Relaxed surfaces of ScGeCO3H3 (R-3)

Miller indices refer to the conventional cell with roughly a = 5.2 Å, c = 29.9 Å. A slab's termination, or an adsorbate's site, needn't be the most stable one. Unless it was free, the lattice is the bulk crystal's, which may come from another functional.

A (0001) slab (4 C, 4 Ge, 12 H, 12 O and 4 Sc atoms), relaxed in r2SCAN+rVV10:
36
Lattice="5.2162 0 0 -2.6081 4.5173 0 0 0 32.8799" pbc="T T F"
H 0.509 0.893 7.454
H -2.089 3.629 7.454
H 1.58 4.512 7.454
C 0 0 7.812
Ge 0 0 9.732
O 1.674 0 10.349
O -0.837 1.449 10.349
O 1.771 3.068 10.349
Sc 2.608 1.506 11.475
Sc 0 3.012 11.475
O 3.542 0 12.601
O 0.837 1.45 12.601
O -1.771 3.068 12.601
Ge 0 0 13.216
C 0 0 15.136
H 1.026 0.078 15.493
H 4.636 0.85 15.493
H 2.162 3.59 15.493
H 0.581 2.162 17.387
H -1.026 2.934 17.387
H 0.446 3.939 17.387
C 0 3.012 17.744
Ge 0 3.012 19.664
O -0.837 1.562 20.279
O 1.674 3.012 20.279
O -0.837 4.461 20.279
Sc 0 0 21.405
Sc 2.608 1.506 21.405
O 0.837 1.562 22.531
O -1.674 3.012 22.531
O 0.837 4.461 22.531
Ge 0 3.012 23.148
C 0 3.012 25.068
H -0.509 2.118 25.426
H 1.028 3.017 25.426
H -0.519 3.899 25.426

A (0001) slab (6 C, 6 Ge, 18 H, 18 O and 6 Sc atoms), relaxed in r2SCAN+rVV10 with the first 24 atoms held:
54
Lattice="5.2162 0 0 -2.6081 4.5173 0 0 0 42.8212" pbc="T T F"
H 1.025 0.075 15.489
H 4.639 0.85 15.489
H 2.16 3.592 15.489
H 0.577 2.161 17.391
H -1.025 2.937 17.391
H 0.448 3.937 17.391
C 0 3.012 17.749
Ge 0 3.012 19.668
O -0.837 1.562 20.284
O 1.673 3.012 20.284
O -0.837 4.461 20.284
Sc 0 0 21.41
Sc 2.608 1.506 21.411
O 0.837 1.562 22.537
O -1.673 3.012 22.537
O 0.837 4.461 22.537
Ge 0 3.012 23.153
C 0 3.012 25.072
H -0.448 2.086 25.43
H 1.025 3.086 25.43
H -0.577 3.862 25.43
H 3.185 0.656 27.333
H 1.583 1.431 27.333
H 3.056 2.431 27.333
H 4.187 0.009 7.448
H 0.523 0.886 7.448
H 3.114 3.622 7.448
C 0 0 7.806
Ge 0 0 9.726
O 1.674 0 10.341
O -0.837 1.449 10.341
O 1.771 3.068 10.341
Sc 2.608 1.506 11.468
Sc 0 3.012 11.468
O 3.542 0 12.594
O 0.837 1.45 12.594
O -1.771 3.068 12.594
Ge 0 0 13.209
C 0 0 15.128
C 2.608 1.506 27.693
Ge 2.608 1.506 29.612
O 1.771 0.056 30.227
O 4.282 1.506 30.227
O 1.771 2.956 30.227
Sc 0 0 31.354
Sc 0 3.012 31.353
O 3.445 0.056 32.48
O 0.934 1.506 32.48
O 3.445 2.955 32.48
Ge 2.608 1.506 33.096
C 2.608 1.506 35.015
H 2.085 0.62 35.373
H 3.637 1.496 35.373
H 2.102 2.401 35.373
